Relaxed structures from a DFT study of W at the coincidence interface of Mo(110) with β-Si3N4(0001)

They can include metastable forms and reference structures, such as a clean host or a free molecule. Learned potentials proposed many of the starting structures, and made any amorphous part.

A periodic cell (Mo89N64Si48W), relaxed in r2SCAN with the first 43 atoms held:
202
Lattice="0 7.7175 0 -13.6428 0 0 -1.589 -1.1952 25.0863" pbc="T T T"
Mo -8.42 0.877 0.298
Mo -11.044 1.123 0.42
Mo -5.679 1.087 0.377
Mo -12.134 3.573 0.398
Mo -6.43 3.648 0.365
Mo -1.152 3.65 0.389
Mo -9.145 3.692 0.401
Mo -12.894 6.326 0.419
Mo -1.97 6.362 0.403
Mo -0.095 1.065 0.539
Mo -3.803 3.901 0.468
Mo -4.747 6.328 0.488
Mo -2.956 1.171 0.599
Mo -10.226 6.048 0.669
Mo -7.429 6.262 0.733
N -11.529 1.501 22.033
N -2.222 1.028 22.066
N -6.637 1.457 22.091
Si -14.833 2.458 22.116
N -9.056 4.964 22.099
N -4.761 5.199 22.065
N -13.46 5.405 22.12
Si -10.848 -0.092 22.189
Si -8.401 1.648 22.213
Si -4.013 3.615 22.18
N -2.261 3.849 22.215
Si -1.586 5.47 22.223
Si -7.99 6.339 22.232
N -9.079 0.025 22.329
N -4.514 -0.034 23.431
Si -12.052 2.371 23.426
N -13.751 2.521 23.428
Si -2.784 0.249 23.51
Si -5.623 1.343 23.496
Si -12.49 5.491 23.542
Si -5.175 6.053 23.508
N -11.491 -0.788 23.635
N -8.998 2.539 23.582
N -4.45 2.666 23.573
N -11.335 4.028 23.596
Si -9.538 4.213 23.588
N -6.906 6.341 23.62
N -2.11 6.243 23.74
Mo -10.156 2.355 2.578
Mo -7.411 2.399 2.602
Mo -0.172 4.973 2.603
Mo -11.985 7.514 2.644
Mo -6.502 -0.108 2.719
Mo -12.905 2.391 2.698
Mo -4.705 2.437 2.675
Mo -1.975 2.444 2.658
Mo -11.082 4.908 2.684
Mo -8.314 4.923 2.745
Mo -5.596 4.965 2.724
Mo -2.885 5.009 2.678
Mo -9.25 7.546 2.683
Mo -1.073 7.536 2.671
Mo -3.811 7.554 2.68
Mo -13.808 1.113 4.889
Mo -11.074 1.098 4.895
Mo -8.357 1.107 4.885
Mo -5.608 1.119 4.89
Mo -2.883 1.115 4.909
Mo -11.994 3.662 4.893
Mo -9.255 3.662 4.888
Mo -6.517 3.674 4.91
Mo -3.781 3.691 4.911
Mo -1.069 3.696 4.907
Mo -12.895 6.247 4.887
Mo -10.175 6.247 4.899
Mo -7.436 6.254 4.92
Mo -4.71 6.253 4.917
Mo -1.975 6.261 4.909
Mo -11.995 -0.179 7.119
Mo -9.254 -0.174 7.115
Mo -6.52 -0.177 7.142
Mo -3.785 -0.171 7.141
Mo -1.074 -0.171 7.134
Mo -12.9 2.399 7.128
Mo -10.166 2.39 7.107
Mo -7.423 2.404 7.116
Mo -4.695 2.405 7.124
Mo -1.982 2.407 7.138
Mo -13.808 4.967 7.148
Mo -11.083 4.96 7.121
Mo -8.353 4.967 7.116
Mo -5.597 4.976 7.143
Mo -2.883 4.985 7.157
Mo -5.628 1.05 9.317
W -11.084 1.124 9.327
Mo -8.335 1.118 9.322
Mo -9.252 3.671 9.333
Mo -6.535 3.696 9.298
Mo -10.167 6.227 9.348
Mo -7.431 6.233 9.35
Mo -12.888 6.255 9.335
Mo -2.902 1.089 9.368
Mo -13.836 1.161 9.364
Mo -11.962 3.666 9.378
Mo -3.789 3.694 9.39
Mo -1.083 3.702 9.392
Mo -4.729 6.242 9.433
Mo -2.004 6.268 9.421
Mo -9.197 -0.15 11.406
Mo -4.76 2.418 11.372
Mo -1.051 -0.177 11.546
Mo -12.026 -0.147 11.475
Mo -7.404 2.416 11.491
Mo -13.6 4.968 11.499
Mo -6.496 -0.091 11.626
Mo -10.203 2.34 11.588
Mo -12.898 2.356 11.586
Mo -8.323 4.842 11.554
Mo -10.978 5.03 11.595
Mo -5.673 5.039 11.648
Mo -2.085 2.272 11.725
Mo -2.871 5 11.664
Mo -3.801 -0.069 11.762
N -2.352 0.674 13.136
N -11.555 1.409 13.347
N -6.793 1.327 13.45
N -2.361 3.641 13.362
Si -4.108 3.513 13.498
N -9.139 4.979 13.52
N -4.661 5.182 13.497
Si -1.349 6.101 13.468
Si -10.899 -0.305 13.576
Si -8.53 1.592 13.579
Si -14.304 3.349 13.591
Si -8.015 6.33 13.572
N -9.17 -0.045 13.663
N -13.666 5 13.789
N -4.597 0.014 14.709
Si -2.838 0.254 14.805
Si -5.703 1.397 14.831
N -11.364 3.849 14.843
Si -12.043 2.222 14.853
Si -9.614 4.071 14.901
Si -5.248 6.094 14.857
N -13.784 2.462 14.977
N -8.917 2.473 15.013
N -4.617 2.768 14.974
Si -12.441 5.212 15.013
N -7.008 6.26 14.985
N -2.034 6.437 14.999
N -11.454 6.653 15.027
N -2.327 1.085 16.283
N -11.59 1.397 16.337
N -6.629 1.424 16.343
Si -1.227 2.456 16.331
N -2.276 3.879 16.283
N -4.771 5.278 16.339
Si -10.858 -0.2 16.425
N -9.099 -0.013 16.401
Si -8.385 1.604 16.416
Si -4.045 3.668 16.354
N -9.115 4.896 16.375
N -13.433 5.295 16.447
Si -1.552 5.486 16.379
Si -8.039 6.29 16.407
N -4.566 0.014 17.735
Si -2.809 0.212 17.745
Si -5.615 1.432 17.77
Si -12.112 2.266 17.762
N -13.884 2.407 17.779
N -8.864 2.47 17.848
N -4.552 2.842 17.803
N -11.39 3.877 17.797
Si -9.624 4.063 17.817
Si -5.281 6.118 17.782
N -7.047 6.279 17.841
N -2.05 6.335 17.819
Si -12.435 5.297 17.862
N -11.369 6.703 17.872
N -2.288 1.032 19.202
N -11.603 1.439 19.211
N -6.598 1.462 19.227
Si -1.229 2.445 19.219
N -2.273 3.867 19.238
N -4.794 5.263 19.224
Si -10.841 -0.152 19.293
N -9.082 0.023 19.32
Si -8.362 1.632 19.291
Si -4.033 3.671 19.251
N -9.101 4.908 19.253
N -13.434 5.344 19.287
Si -1.564 5.481 19.278
Si -8.036 6.316 19.294
Si -2.8 0.191 20.648
Si -12.102 2.321 20.624
N -13.867 2.448 20.641
N -11.359 -0.964 20.747
N -4.562 0.003 20.676
Si -5.607 1.427 20.663
N -8.862 2.483 20.728
N -4.522 2.813 20.691
N -11.382 3.932 20.715
Si -9.605 4.087 20.705
Si -12.428 5.352 20.709
Si -5.279 6.104 20.669
N -7.037 6.31 20.73
N -2.075 6.305 20.732

A periodic cell (Mo89N64Si48W), relaxed in r2SCAN with the first 43 atoms held:
202
Lattice="0 7.7175 0 -13.6428 0 0 -1.589 -1.1952 25.0863" pbc="T T T"
Mo -8.42 0.877 0.298
Mo -11.044 1.123 0.42
Mo -5.679 1.087 0.377
Mo -12.134 3.573 0.398
Mo -6.43 3.648 0.365
Mo -1.152 3.65 0.389
Mo -9.145 3.692 0.401
Mo -12.894 6.326 0.419
Mo -1.97 6.362 0.403
Mo -0.095 1.065 0.539
Mo -3.803 3.901 0.468
Mo -4.747 6.328 0.488
Mo -2.956 1.171 0.599
Mo -10.226 6.048 0.669
Mo -7.429 6.262 0.733
N -11.529 1.501 22.033
N -2.222 1.028 22.066
N -6.637 1.457 22.091
Si -14.833 2.458 22.116
N -9.056 4.964 22.099
N -4.761 5.199 22.065
N -13.46 5.405 22.12
Si -10.848 -0.092 22.189
Si -8.401 1.648 22.213
Si -4.013 3.615 22.18
N -2.261 3.849 22.215
Si -1.586 5.47 22.223
Si -7.99 6.339 22.232
N -9.079 0.025 22.329
N -4.514 -0.034 23.431
Si -12.052 2.371 23.426
N -13.751 2.521 23.428
Si -2.784 0.249 23.51
Si -5.623 1.343 23.496
Si -12.49 5.491 23.542
Si -5.175 6.053 23.508
N -11.491 -0.788 23.635
N -8.998 2.539 23.582
N -4.45 2.666 23.573
N -11.335 4.028 23.596
Si -9.538 4.213 23.588
N -6.906 6.341 23.62
N -2.11 6.243 23.74
Mo -10.156 2.355 2.577
Mo -7.41 2.399 2.602
Mo -0.171 4.973 2.603
Mo -11.984 7.514 2.644
Mo -6.501 -0.108 2.719
Mo -12.905 2.391 2.698
Mo -4.704 2.437 2.675
Mo -1.974 2.444 2.658
Mo -11.081 4.908 2.684
Mo -8.313 4.923 2.745
Mo -5.595 4.965 2.724
Mo -2.884 5.009 2.677
Mo -9.249 7.546 2.683
Mo -1.073 7.535 2.671
Mo -3.81 7.554 2.68
Mo -13.806 1.113 4.889
Mo -11.073 1.097 4.895
Mo -8.356 1.106 4.885
Mo -5.607 1.119 4.891
Mo -2.882 1.116 4.909
Mo -11.993 3.661 4.892
Mo -9.254 3.66 4.887
Mo -6.515 3.673 4.91
Mo -3.78 3.691 4.91
Mo -1.069 3.697 4.906
Mo -12.893 6.248 4.889
Mo -10.174 6.247 4.899
Mo -7.434 6.254 4.918
Mo -4.708 6.253 4.916
Mo -1.973 6.261 4.909
Mo -11.993 -0.178 7.12
Mo -9.251 -0.176 7.112
Mo -6.518 -0.177 7.141
Mo -3.782 -0.171 7.141
Mo -1.071 -0.17 7.135
Mo -12.9 2.399 7.125
Mo -10.164 2.389 7.106
Mo -7.422 2.403 7.117
Mo -4.693 2.404 7.124
Mo -1.98 2.406 7.138
Mo -13.806 4.967 7.147
Mo -11.08 4.958 7.122
Mo -8.351 4.966 7.113
Mo -5.594 4.976 7.142
Mo -2.881 4.985 7.156
Mo -5.626 1.049 9.317
Mo -11.081 1.125 9.323
Mo -8.332 1.115 9.32
W -9.25 3.67 9.333
Mo -6.533 3.695 9.298
Mo -10.165 6.226 9.347
Mo -7.428 6.232 9.35
Mo -12.886 6.255 9.333
Mo -2.899 1.089 9.368
Mo -13.832 1.161 9.365
Mo -11.962 3.661 9.378
Mo -3.785 3.694 9.39
Mo -1.081 3.701 9.392
Mo -4.727 6.242 9.433
Mo -2.001 6.268 9.421
Mo -9.194 -0.151 11.406
Mo -4.758 2.419 11.371
Mo -1.046 -0.177 11.544
Mo -12.021 -0.144 11.469
Mo -7.406 2.415 11.491
Mo -13.596 4.97 11.502
Mo -6.493 -0.089 11.627
Mo -10.196 2.341 11.587
Mo -12.896 2.358 11.587
Mo -8.32 4.846 11.558
Mo -10.978 5.033 11.589
Mo -5.669 5.039 11.648
Mo -2.079 2.274 11.725
Mo -2.868 5.001 11.664
Mo -3.799 -0.065 11.761
N -2.35 0.674 13.136
N -11.556 1.412 13.347
N -6.794 1.33 13.449
N -2.364 3.641 13.361
Si -4.11 3.515 13.498
N -9.135 4.981 13.523
N -4.662 5.185 13.498
Si -1.35 6.103 13.468
Si -10.902 -0.303 13.574
Si -8.532 1.595 13.58
Si -14.307 3.352 13.593
Si -8.015 6.335 13.575
N -9.172 -0.042 13.663
N -13.667 5.002 13.79
N -4.597 0.016 14.708
Si -2.838 0.255 14.805
Si -5.704 1.399 14.831
N -11.364 3.851 14.843
Si -12.043 2.224 14.853
Si -9.614 4.074 14.903
Si -5.248 6.097 14.858
N -13.784 2.464 14.977
N -8.917 2.476 15.014
N -4.618 2.769 14.974
Si -12.441 5.214 15.013
N -7.007 6.265 14.987
N -2.035 6.438 15
N -11.454 6.655 15.026
N -2.327 1.086 16.283
N -11.59 1.399 16.337
N -6.629 1.425 16.343
Si -1.227 2.457 16.331
N -2.276 3.88 16.283
N -4.771 5.28 16.34
Si -10.858 -0.199 16.425
N -9.099 -0.011 16.401
Si -8.386 1.605 16.417
Si -4.045 3.67 16.354
N -9.115 4.898 16.376
N -13.433 5.296 16.447
Si -1.552 5.487 16.379
Si -8.039 6.292 16.408
N -4.566 0.015 17.735
Si -2.809 0.213 17.745
Si -5.615 1.433 17.77
Si -12.112 2.267 17.762
N -13.884 2.408 17.779
N -8.864 2.471 17.849
N -4.552 2.843 17.803
N -11.39 3.878 17.797
Si -9.624 4.064 17.818
Si -5.281 6.119 17.783
N -7.047 6.28 17.843
N -2.05 6.336 17.819
Si -12.435 5.298 17.861
N -11.369 6.704 17.872
N -2.288 1.032 19.202
N -11.604 1.44 19.211
N -6.598 1.463 19.227
Si -1.229 2.446 19.219
N -2.273 3.867 19.239
N -4.794 5.264 19.224
Si -10.841 -0.151 19.293
N -9.082 0.023 19.32
Si -8.362 1.633 19.291
Si -4.033 3.671 19.251
N -9.101 4.909 19.254
N -13.434 5.345 19.287
Si -1.564 5.482 19.277
Si -8.036 6.317 19.295
Si -2.8 0.191 20.648
Si -12.102 2.321 20.624
N -13.867 2.449 20.641
N -11.359 -0.964 20.747
N -4.562 0.003 20.676
Si -5.607 1.428 20.663
N -8.862 2.483 20.728
N -4.522 2.813 20.691
N -11.383 3.932 20.715
Si -9.605 4.088 20.705
Si -12.428 5.352 20.709
Si -5.279 6.105 20.669
N -7.037 6.31 20.731
N -2.074 6.306 20.732

A periodic cell (Mo89N64Si48W), relaxed in r2SCAN with the first 43 atoms held:
202
Lattice="0 7.7175 0 -13.6428 0 0 -1.589 -1.1952 25.0863" pbc="T T T"
Mo -8.42 0.877 0.298
Mo -11.044 1.123 0.42
Mo -5.679 1.087 0.377
Mo -12.134 3.573 0.398
Mo -6.43 3.648 0.365
Mo -1.152 3.65 0.389
Mo -9.145 3.692 0.401
Mo -12.894 6.326 0.419
Mo -1.97 6.362 0.403
Mo -0.095 1.065 0.539
Mo -3.803 3.901 0.468
Mo -4.747 6.328 0.488
Mo -2.956 1.171 0.599
Mo -10.226 6.048 0.669
Mo -7.429 6.262 0.733
N -11.529 1.501 22.033
N -2.222 1.028 22.066
N -6.637 1.457 22.091
Si -14.833 2.458 22.116
N -9.056 4.964 22.099
N -4.761 5.199 22.065
N -13.46 5.405 22.12
Si -10.848 -0.092 22.189
Si -8.401 1.648 22.213
Si -4.013 3.615 22.18
N -2.261 3.849 22.215
Si -1.586 5.47 22.223
Si -7.99 6.339 22.232
N -9.079 0.025 22.329
N -4.514 -0.034 23.431
Si -12.052 2.371 23.426
N -13.751 2.521 23.428
Si -2.784 0.249 23.51
Si -5.623 1.343 23.496
Si -12.49 5.491 23.542
Si -5.175 6.053 23.508
N -11.491 -0.788 23.635
N -8.998 2.539 23.582
N -4.45 2.666 23.573
N -11.335 4.028 23.596
Si -9.538 4.213 23.588
N -6.906 6.341 23.62
N -2.11 6.243 23.74
Mo -10.157 2.355 2.578
Mo -7.412 2.398 2.602
Mo -0.172 4.973 2.603
Mo -11.986 7.513 2.644
Mo -6.503 -0.109 2.72
Mo -12.906 2.39 2.698
Mo -4.705 2.436 2.675
Mo -1.975 2.443 2.659
Mo -11.082 4.907 2.683
Mo -8.315 4.922 2.745
Mo -5.597 4.964 2.724
Mo -2.885 5.009 2.677
Mo -9.251 7.546 2.683
Mo -1.074 7.535 2.671
Mo -3.811 7.553 2.68
Mo -13.809 1.112 4.89
Mo -11.076 1.097 4.897
Mo -8.359 1.106 4.885
Mo -5.609 1.118 4.891
Mo -2.884 1.114 4.909
Mo -11.995 3.661 4.893
Mo -9.257 3.66 4.889
Mo -6.518 3.672 4.91
Mo -3.782 3.69 4.911
Mo -1.071 3.696 4.907
Mo -12.895 6.247 4.888
Mo -10.176 6.246 4.899
Mo -7.437 6.253 4.919
Mo -4.71 6.251 4.917
Mo -1.976 6.26 4.91
Mo -11.997 -0.18 7.121
Mo -9.255 -0.177 7.113
Mo -6.522 -0.178 7.142
Mo -3.786 -0.173 7.141
Mo -1.074 -0.173 7.134
Mo -12.903 2.398 7.127
Mo -10.169 2.388 7.108
Mo -7.426 2.402 7.116
Mo -4.697 2.403 7.124
Mo -1.983 2.405 7.138
Mo -13.81 4.964 7.148
Mo -11.085 4.957 7.122
Mo -8.355 4.964 7.115
Mo -5.598 4.974 7.143
Mo -2.885 4.983 7.157
Mo -5.632 1.048 9.315
Mo -11.087 1.122 9.324
Mo -8.339 1.116 9.321
Mo -9.255 3.67 9.331
Mo -6.538 3.695 9.298
Mo -10.169 6.223 9.346
Mo -7.434 6.232 9.348
Mo -12.89 6.251 9.334
Mo -2.904 1.086 9.368
Mo -13.838 1.158 9.365
Mo -11.963 3.658 9.38
Mo -3.79 3.691 9.391
Mo -1.085 3.695 9.397
Mo -4.731 6.241 9.434
Mo -2.007 6.265 9.422
Mo -9.2 -0.152 11.404
Mo -4.767 2.418 11.372
Mo -12.022 -0.151 11.468
Mo -1.048 -0.186 11.543
Mo -7.414 2.414 11.489
Mo -13.599 4.969 11.498
Mo -6.499 -0.093 11.626
Mo -10.204 2.338 11.59
Mo -12.912 2.351 11.594
Mo -8.327 4.841 11.554
Mo -10.981 5.027 11.59
Mo -5.675 5.042 11.647
W -2.087 2.273 11.727
Mo -2.875 4.996 11.669
Mo -3.811 -0.068 11.769
N -2.351 0.701 13.133
N -6.793 1.327 13.449
N -11.552 1.412 13.351
N -2.354 3.614 13.359
Si -4.109 3.508 13.496
N -9.132 4.979 13.521
N -4.648 5.182 13.495
Si -1.34 6.103 13.465
Si -10.901 -0.303 13.574
Si -8.531 1.592 13.579
Si -14.291 3.348 13.599
Si -8.011 6.331 13.571
N -9.17 -0.046 13.661
N -13.663 4.999 13.792
N -4.592 0.016 14.7
Si -2.833 0.262 14.802
Si -5.702 1.398 14.829
N -11.36 3.851 14.844
Si -12.036 2.223 14.856
Si -9.609 4.072 14.902
Si -5.242 6.094 14.854
N -13.776 2.461 14.984
N -8.915 2.473 15.014
N -4.616 2.768 14.974
Si -12.436 5.213 15.014
N -7.002 6.261 14.984
N -2.028 6.445 14.995
N -11.451 6.655 15.026
N -2.325 1.089 16.283
N -11.584 1.398 16.34
N -6.626 1.424 16.342
Si -1.223 2.459 16.333
N -2.272 3.883 16.279
N -4.767 5.281 16.338
Si -10.854 -0.2 16.425
N -9.094 -0.013 16.4
Si -8.383 1.604 16.416
Si -4.041 3.67 16.353
N -9.111 4.897 16.375
N -13.43 5.297 16.447
Si -1.549 5.491 16.376
Si -8.034 6.29 16.406
N -4.564 0.016 17.733
Si -2.807 0.214 17.744
Si -5.613 1.434 17.77
Si -12.109 2.267 17.763
N -13.881 2.409 17.781
N -8.862 2.47 17.848
N -4.549 2.844 17.802
N -11.388 3.878 17.797
Si -9.621 4.063 17.817
Si -5.278 6.119 17.781
N -7.044 6.279 17.841
N -2.047 6.337 17.817
Si -12.432 5.298 17.862
N -11.366 6.704 17.872
N -2.287 1.033 19.202
N -11.602 1.439 19.212
N -6.596 1.463 19.226
Si -1.227 2.446 19.22
N -2.271 3.868 19.237
N -4.792 5.265 19.224
Si -10.839 -0.152 19.293
N -9.08 0.023 19.32
Si -8.36 1.633 19.291
Si -4.031 3.672 19.251
N -9.099 4.908 19.253
N -13.433 5.345 19.287
Si -1.563 5.482 19.276
Si -8.034 6.316 19.294
Si -2.799 0.191 20.648
Si -12.101 2.321 20.625
N -13.867 2.449 20.642
N -11.358 -0.964 20.747
N -4.561 0.003 20.676
Si -5.606 1.428 20.663
N -8.861 2.483 20.728
N -4.521 2.814 20.69
N -11.382 3.932 20.715
Si -9.604 4.088 20.704
Si -12.428 5.352 20.709
Si -5.278 6.105 20.669
N -7.037 6.31 20.73
N -2.074 6.306 20.731

A periodic cell (Mo89N64Si48W), relaxed in r2SCAN with the first 43 atoms held:
202
Lattice="0 7.7175 0 -13.6428 0 0 -1.589 -1.1952 25.0863" pbc="T T T"
Mo -8.42 0.877 0.298
Mo -11.044 1.123 0.42
Mo -5.679 1.087 0.377
Mo -12.134 3.573 0.398
Mo -6.43 3.648 0.365
Mo -1.152 3.65 0.389
Mo -9.145 3.692 0.401
Mo -12.894 6.326 0.419
Mo -1.97 6.362 0.403
Mo -0.095 1.065 0.539
Mo -3.803 3.901 0.468
Mo -4.747 6.328 0.488
Mo -2.956 1.171 0.599
Mo -10.226 6.048 0.669
Mo -7.429 6.262 0.733
N -11.529 1.501 22.033
N -2.222 1.028 22.066
N -6.637 1.457 22.091
Si -14.833 2.458 22.116
N -9.056 4.964 22.099
N -4.761 5.199 22.065
N -13.46 5.405 22.12
Si -10.848 -0.092 22.189
Si -8.401 1.648 22.213
Si -4.013 3.615 22.18
N -2.261 3.849 22.215
Si -1.586 5.47 22.223
Si -7.99 6.339 22.232
N -9.079 0.025 22.329
N -4.514 -0.034 23.431
Si -12.052 2.371 23.426
N -13.751 2.521 23.428
Si -2.784 0.249 23.51
Si -5.623 1.343 23.496
Si -12.49 5.491 23.542
Si -5.175 6.053 23.508
N -11.491 -0.788 23.635
N -8.998 2.539 23.582
N -4.45 2.666 23.573
N -11.335 4.028 23.596
Si -9.538 4.213 23.588
N -6.906 6.341 23.62
N -2.11 6.243 23.74
Mo -10.155 2.355 2.577
Mo -7.409 2.4 2.602
Mo -0.17 4.974 2.604
Mo -11.983 7.514 2.644
Mo -6.5 -0.108 2.719
Mo -12.903 2.391 2.698
Mo -4.702 2.438 2.675
Mo -1.972 2.444 2.658
Mo -11.08 4.908 2.684
Mo -8.312 4.923 2.745
Mo -5.594 4.966 2.724
Mo -2.882 5.01 2.677
Mo -9.249 7.547 2.683
Mo -1.071 7.536 2.671
Mo -3.808 7.554 2.68
Mo -13.803 1.114 4.89
Mo -11.07 1.099 4.897
Mo -8.353 1.108 4.884
Mo -5.604 1.12 4.89
Mo -2.878 1.116 4.909
Mo -11.99 3.663 4.893
Mo -9.251 3.662 4.889
Mo -6.513 3.675 4.909
Mo -3.776 3.692 4.91
Mo -1.065 3.698 4.907
Mo -12.89 6.25 4.89
Mo -10.171 6.249 4.899
Mo -7.432 6.255 4.919
Mo -4.705 6.254 4.916
Mo -1.97 6.262 4.91
Mo -11.989 -0.176 7.122
Mo -9.247 -0.173 7.114
Mo -6.515 -0.174 7.14
Mo -3.778 -0.17 7.141
Mo -1.065 -0.169 7.137
Mo -12.894 2.401 7.127
Mo -10.16 2.391 7.107
Mo -7.418 2.405 7.116
Mo -4.688 2.406 7.123
Mo -1.974 2.407 7.139
Mo -13.801 4.968 7.149
Mo -11.077 4.961 7.121
Mo -8.347 4.968 7.114
Mo -5.59 4.977 7.141
Mo -2.876 4.987 7.156
Mo -11.076 1.127 9.325
Mo -8.327 1.122 9.32
Mo -5.622 1.052 9.315
Mo -9.245 3.675 9.332
Mo -6.528 3.697 9.295
Mo -10.159 6.229 9.346
Mo -7.421 6.237 9.347
Mo -12.879 6.255 9.336
Mo -2.893 1.091 9.367
Mo -13.824 1.163 9.37
Mo -11.952 3.667 9.382
Mo -3.78 3.697 9.387
Mo -1.074 3.702 9.394
Mo -4.721 6.243 9.429
Mo -1.995 6.27 9.422
Mo -9.185 -0.148 11.4
Mo -4.751 2.421 11.366
Mo -1.038 -0.175 11.548
Mo -12.012 -0.145 11.477
Mo -7.397 2.413 11.492
Mo -8.307 4.846 11.546
Mo -13.592 4.974 11.511
Mo -6.487 -0.088 11.625
Mo -12.884 2.371 11.589
Mo -10.189 2.352 11.59
W -10.96 5.039 11.593
Mo -5.662 5.039 11.647
Mo -2.076 2.274 11.724
Mo -2.868 4.999 11.663
Mo -3.794 -0.062 11.753
N -2.351 0.672 13.137
N -11.556 1.404 13.346
N -2.367 3.639 13.36
N -6.795 1.326 13.451
Si -4.112 3.51 13.498
N -9.186 4.991 13.511
N -4.666 5.179 13.499
Si -1.358 6.102 13.47
Si -10.899 -0.314 13.579
Si -8.532 1.594 13.578
Si -14.311 3.35 13.595
Si -8.029 6.324 13.567
N -9.172 -0.043 13.659
N -13.678 5.001 13.798
N -4.604 0.011 14.712
Si -2.844 0.253 14.806
Si -5.707 1.396 14.832
N -11.376 3.844 14.849
Si -12.05 2.216 14.852
Si -9.628 4.071 14.9
Si -5.256 6.091 14.856
N -13.79 2.457 14.977
N -8.919 2.477 15.011
N -4.62 2.765 14.974
Si -12.448 5.21 15.016
N -7.019 6.25 14.979
N -2.042 6.436 15.002
N -11.459 6.651 15.03
N -2.332 1.084 16.284
N -11.595 1.395 16.337
N -6.633 1.422 16.343
Si -1.232 2.454 16.331
N -2.28 3.878 16.283
N -4.778 5.276 16.339
Si -10.863 -0.201 16.426
N -9.103 -0.013 16.398
Si -8.39 1.605 16.415
Si -4.049 3.667 16.354
N -9.123 4.896 16.372
Si -1.558 5.486 16.38
Si -8.045 6.288 16.405
N -13.439 5.295 16.451
N -4.571 0.013 17.736
Si -2.813 0.211 17.746
Si -5.619 1.431 17.77
Si -12.116 2.265 17.762
N -13.888 2.406 17.779
N -8.868 2.47 17.847
N -4.555 2.841 17.803
N -11.394 3.876 17.798
Si -9.628 4.063 17.817
Si -5.286 6.116 17.782
N -7.052 6.277 17.839
N -2.054 6.334 17.821
Si -12.438 5.296 17.863
N -11.372 6.702 17.873
N -2.291 1.031 19.202
N -11.606 1.438 19.211
N -6.601 1.462 19.227
Si -1.231 2.444 19.219
N -2.275 3.866 19.239
N -4.797 5.262 19.223
Si -10.843 -0.152 19.293
N -9.084 0.023 19.319
Si -8.364 1.632 19.291
Si -4.035 3.67 19.251
N -9.104 4.908 19.253
N -13.437 5.344 19.289
Si -1.567 5.48 19.278
Si -8.039 6.316 19.293
Si -2.802 0.191 20.649
Si -12.103 2.321 20.624
N -13.869 2.448 20.641
N -11.36 -0.964 20.748
N -4.563 0.003 20.676
Si -5.608 1.427 20.663
N -8.863 2.483 20.728
N -4.523 2.813 20.691
N -11.383 3.931 20.715
Si -9.606 4.087 20.705
Si -12.429 5.352 20.71
Si -5.281 6.104 20.669
N -7.039 6.31 20.729
N -2.076 6.305 20.732
